Relaxed point defects in LiCrTe2 (P-3m1)

Each is one defect in a periodic cell, named by the atoms that it adds and removes. Nearby atoms may have rearranged, and its site needn't be the most stable one. Unless it was free, the lattice is the bulk crystal's, which may come from another functional.

One interstitial H atom (Cr6HLi6Te12, net moment 1 μB), relaxed in r2SCAN with the lattice free:
25
Lattice="-0.034 -7.0252 -0.0412 -6.101 3.4832 -0.0412 -0.1363 -0.0787 -13.3682" pbc="T T T"
Li -2.183 -3.604 -13.385
Li -4.213 -0.088 -13.385
Te -0.177 -4.77 -11.524
Te -2.187 -1.262 -11.51
Te -4.22 2.232 -11.524
Cr -2.226 -3.623 -10.05
Cr -4.251 -0.116 -10.05
Cr -0.17 -0.098 -10.015
Te -4.278 -2.469 -8.59
Te -0.206 -2.433 -8.533
Te -2.211 1.039 -8.533
Li -2.141 -3.812 -6.745
Li -4.373 0.053 -6.744
Li -0.074 -0.043 -6.594
H -3.151 -1.819 -6.243
Te -2.186 -1.262 -4.913
Te -0.073 -4.712 -4.835
Te -4.117 2.293 -4.835
Cr -2.12 -3.579 -3.349
Cr -6.038 -3.486 -3.276
Cr -4.16 -0.046 -3.349
Te -0.085 -2.361 -1.875
Te -2.087 1.107 -1.875
Te -4.021 -2.321 -1.732
Li -6.131 -3.539 -0.094
